Relaxed structures from a DFT study of interstitial F in amorphous InGaZnO4 (cooled at 270 K/ps)

They can include metastable forms and reference structures, such as a clean host or a free molecule. Learned potentials proposed many of the starting structures, and made any amorphous part.

A periodic cell (FGa24In24O96Zn24, charge -1), relaxed in r2SCAN:
169
Lattice="13.0094 0 0 0 13.0094 0 0 0 13.0094" pbc="T T T"
Ga 3.799 0.734 -0.001
Zn 0.578 6.563 -0.001
O 6.835 10.239 0.049
O 7.306 2.575 0.093
O 8.86 7.924 0.234
Ga 8.243 11.416 0.351
O 3.322 2.495 0.464
O 11.87 3.584 0.593
O 3.288 6.019 0.567
Zn 3.806 8.133 0.592
O 12.772 10.026 0.737
In 5.366 5.642 0.751
O 11.694 12.58 0.983
O 8.407 0.055 1.177
O 7.428 5.393 1.157
Zn 10.637 7.398 1.206
O 5.544 7.607 1.476
In 7.31 8.802 1.497
O 4.239 12.833 1.529
In 10.909 10.683 1.712
Ga 10.882 4.191 1.942
O 1.382 12.275 1.862
O 0.878 6.968 1.958
O 8.702 10.427 2.05
In 7.302 3.445 2.127
O 10.075 5.819 2.121
Zn 0.393 8.868 2.134
O 3.589 9.245 2.146
O 5.049 4.111 2.218
In 3.093 2.899 2.437
In 2.95 11.162 2.417
O 1.111 1.992 2.499
O 9.475 3.029 2.454
Zn 2.615 6.08 2.45
O 11.249 8.68 2.532
In 12.779 0.289 2.724
Zn 7.9 0.291 3.002
O 6.67 1.804 3.122
Zn 8.579 6.09 3.221
In 5.126 0.446 3.332
Ga 4.812 8.38 3.327
O 12.122 4.447 3.415
O 2.058 4.431 3.454
O 6.556 8.949 3.456
O 1.257 9.954 3.517
Zn 0.151 6.224 3.604
O 11.411 11.607 3.578
Ga 0.374 3.138 3.701
O 4.107 6.653 3.66
Zn 7.558 10.54 3.81
O 6.591 12.14 3.839
O 7.363 4.827 3.945
Zn 5.412 5.109 3.896
O 11.84 1.762 3.994
Ga 10.04 2.167 3.998
O 3.641 1.821 4.19
O 3.721 12.002 4.152
O 9.28 0.55 4.303
O 8.987 7.74 4.276
Ga 10.792 8.249 4.292
O 0.622 12.84 4.728
Zn 2.415 0.374 4.833
O 11.719 6.707 4.778
Ga 2.137 8.974 4.821
O 1.453 7.279 4.912
Ga 10.144 12.064 4.878
O 4.001 9.13 4.961
In 12.903 10.931 5.12
Zn 10.885 5.036 5.195
O 8.897 10.76 5.216
O 1.006 2.636 5.399
O 9.811 3.355 5.362
Zn 3.13 6.267 5.423
O 11.797 9.263 5.414
O 4.6 4.575 5.545
In 3.028 3.283 5.659
Zn 8.075 4.194 5.721
Zn 12.489 1.008 5.835
Ga 8.261 7.334 5.953
In 4.21 11.109 5.983
O 1.553 10.114 6.186
O 9.191 5.803 6.329
O 6.486 6.976 6.283
Zn 12.813 7.686 6.323
O 11.306 12.381 6.282
O 2.035 4.979 6.557
O 6.162 10.37 6.595
O 3.075 12.805 6.582
Ga 8.01 10.447 6.794
O 11.713 4.559 6.935
O 6.878 3.543 7.049
O 4.008 6.859 7.12
In 5.204 8.527 7.167
O 8.381 8.675 7.247
Zn 10.461 2.929 7.305
In 0.528 3.674 7.254
In 5.659 5.234 7.289
O 12.29 1.969 7.517
O 11.338 7.64 7.583
O 2.578 2.353 7.702
O 3.694 9.991 7.708
O 9.382 1.435 7.813
O 1.163 7.814 7.892
Zn 10.18 12.72 7.881
Ga 1.728 9.57 8.006
Ga 2.519 0.515 8.125
In 10.561 5.846 8.122
O 8.746 11.414 8.15
In 2.418 6.218 8.35
O 12.955 10.322 8.448
In 7.698 2.343 8.536
O 9.423 4.092 8.732
O 4.211 4.808 8.87
Zn 11.81 8.811 8.916
O 1.349 4.463 9.087
O 6.917 5.84 9.142
In 7.776 7.918 9.1
O 0.966 0.237 9.196
O 6.83 0.551 9.235
Ga 3.2 3.312 9.179
F 4.862 2.267 9.273
O 5.71 8.3 9.345
Zn 12.145 1.484 9.368
O 3.648 12.842 9.378
Zn 3.91 10.888 9.475
Ga 12.896 11.732 9.565
O 11.258 12.728 9.622
O 9.378 6.789 9.675
O 2.276 9.876 9.83
O 11.894 5.808 9.945
In 7.677 11.74 9.875
Ga 8.389 4.903 10.016
Ga 5.21 0.428 10.064
In 5.183 6.222 10.328
O 3.167 6.826 10.269
O 7.325 3.332 10.391
O 5.616 11.343 10.352
Ga 0.118 4.581 10.479
O 7.995 9.585 10.461
O 12.199 2.991 10.56
O 11.116 8.631 10.749
O 2.584 2.712 10.777
Ga 2.59 8.448 10.945
Zn 1.582 1.085 11.006
Ga 10.757 6.662 11.099
In 5.986 9.408 11.31
O 12.684 11.178 11.314
Ga 6.108 2.903 11.707
O 9.244 5.362 11.68
Zn 9.479 9.228 11.663
O 8.322 12.577 11.685
O 5.192 1.228 11.756
In 10.918 12.532 11.838
O 5.024 4.449 11.887
O 6.481 6.955 11.882
O 4.073 8.971 11.938
O 12.866 0.874 11.976
O 1.021 4.959 12.026
Zn 12.586 9.189 11.975
O 10.16 1.488 12.108
O 1.227 8.183 12.099
O 2.485 12.806 12.148
Ga 11.785 2.392 12.291
In 2.89 4.18 12.286
Ga 8.462 1.193 12.738
Ga 8.068 6.309 12.693
O 11.656 6.919 12.705
O 9.969 10.789 12.707
In 0.649 12.02 13

A periodic cell (FGa24In24O96Zn24, charge -1), relaxed in HSE06:
169
Lattice="13.0094 0 0 0 13.0094 0 0 0 13.0094" pbc="T T T"
Ga 3.797 0.752 0.015
O 6.839 10.239 0.035
In 0.654 12.028 0.008
O 7.313 2.561 0.083
O 8.837 7.921 0.24
Ga 8.24 11.425 0.342
O 3.305 2.507 0.481
O 11.837 3.574 0.589
O 3.295 6.01 0.56
Zn 3.853 8.155 0.582
O 12.758 10.029 0.737
In 5.346 5.619 0.774
O 11.714 12.577 1.001
O 7.396 5.352 1.097
O 8.413 0.055 1.17
Zn 10.614 7.384 1.205
O 5.563 7.589 1.458
In 7.3 8.817 1.479
O 4.231 12.854 1.545
In 10.905 10.688 1.708
Ga 10.874 4.186 1.949
O 1.381 12.244 1.877
O 0.875 6.969 1.953
O 8.704 10.429 2.03
In 7.313 3.446 2.115
O 10.056 5.806 2.128
Zn 0.38 8.867 2.131
O 3.626 9.274 2.131
O 5.035 4.102 2.229
Zn 2.617 6.086 2.438
In 2.968 11.17 2.43
O 1.113 1.976 2.515
In 3.08 2.899 2.451
O 9.475 3.028 2.473
O 11.231 8.681 2.525
In 12.791 0.278 2.737
Zn 7.902 0.312 2.994
O 6.66 1.815 3.098
In 5.129 0.457 3.335
Zn 8.6 6.095 3.273
Ga 4.813 8.386 3.325
O 2.041 4.434 3.429
O 12.118 4.429 3.417
O 6.554 8.957 3.426
O 1.266 9.939 3.516
Zn 0.164 6.204 3.6
O 4.118 6.657 3.65
O 11.408 11.598 3.581
Ga 0.374 3.127 3.707
Zn 7.553 10.55 3.798
O 6.59 12.155 3.815
O 7.367 4.82 3.933
Zn 5.41 5.09 3.902
O 11.846 1.749 3.998
Ga 10.051 2.165 4.007
O 3.639 1.825 4.196
O 3.733 12.005 4.16
O 9.29 0.548 4.291
O 8.996 7.742 4.308
Ga 10.8 8.246 4.286
O 0.621 12.825 4.739
O 11.729 6.708 4.764
Ga 2.137 8.965 4.824
Zn 2.42 0.363 4.85
O 1.468 7.27 4.903
O 3.994 9.137 4.945
Ga 10.141 12.06 4.878
In 12.911 10.914 5.093
Zn 10.901 5.036 5.215
O 8.877 10.777 5.222
O 1.019 2.643 5.402
O 9.821 3.346 5.374
Zn 3.138 6.259 5.42
O 11.797 9.266 5.403
O 4.601 4.562 5.555
In 3.038 3.27 5.679
Zn 8.084 4.19 5.722
Zn 12.476 0.993 5.843
Ga 8.274 7.336 5.984
In 4.215 11.098 5.98
O 1.534 10.097 6.184
O 9.203 5.802 6.327
O 6.502 6.972 6.317
Zn 12.811 7.689 6.322
O 11.284 12.387 6.286
O 2.05 4.962 6.563
O 6.154 10.355 6.585
O 3.084 12.788 6.594
Ga 7.999 10.448 6.798
O 11.727 4.573 6.95
O 6.884 3.553 7.061
O 4.018 6.856 7.114
In 0.528 3.679 7.245
In 5.208 8.521 7.182
Zn 10.453 2.94 7.323
In 5.658 5.233 7.294
O 8.376 8.683 7.265
O 12.29 1.984 7.514
O 11.345 7.637 7.59
O 2.592 2.346 7.704
O 3.693 9.982 7.689
O 9.374 1.448 7.854
O 1.183 7.8 7.875
Zn 10.162 12.724 7.892
Ga 1.725 9.557 8.003
Ga 2.531 0.512 8.131
In 10.572 5.852 8.132
O 8.713 11.429 8.154
In 2.431 6.214 8.34
In 7.676 2.332 8.536
O 12.963 10.315 8.473
O 9.432 4.116 8.731
O 4.213 4.809 8.869
Zn 11.787 8.821 8.92
O 1.347 4.465 9.074
In 7.776 7.919 9.113
O 0.974 0.239 9.198
O 6.811 0.55 9.236
Ga 3.193 3.32 9.178
O 6.911 5.843 9.15
F 4.85 2.268 9.276
O 5.722 8.307 9.329
Zn 12.15 1.48 9.361
O 3.648 12.839 9.387
Zn 3.914 10.884 9.457
Ga 12.907 11.736 9.571
O 11.27 12.722 9.63
O 9.383 6.804 9.662
O 2.289 9.861 9.813
In 7.659 11.744 9.879
Ga 8.382 4.904 10.004
O 11.886 5.796 9.957
Ga 5.202 0.43 10.077
O 3.182 6.835 10.244
In 5.184 6.23 10.325
O 5.616 11.333 10.346
O 7.324 3.328 10.38
Ga 0.124 4.578 10.475
O 7.992 9.591 10.457
O 12.214 2.984 10.565
O 2.577 2.729 10.776
O 11.109 8.633 10.76
Ga 2.595 8.444 10.936
Zn 1.581 1.091 11.017
Ga 10.749 6.659 11.098
In 5.992 9.406 11.301
O 12.709 11.195 11.325
Ga 6.115 2.911 11.708
O 9.217 5.389 11.661
Zn 9.474 9.245 11.664
O 8.275 12.576 11.684
O 5.179 1.242 11.759
O 6.483 6.996 11.837
In 10.954 12.533 11.848
O 5.025 4.452 11.893
O 4.081 8.971 11.917
O 12.861 0.874 11.989
O 1.035 4.962 12.014
Zn 12.593 9.202 11.97
O 10.162 1.46 12.102
O 1.223 8.18 12.072
O 2.477 12.827 12.176
Ga 11.774 2.389 12.286
In 2.893 4.177 12.291
Ga 8.46 1.178 12.726
Ga 8.035 6.322 12.675
O 11.639 6.911 12.705
O 9.972 10.819 12.697
Zn 0.568 6.567 12.995
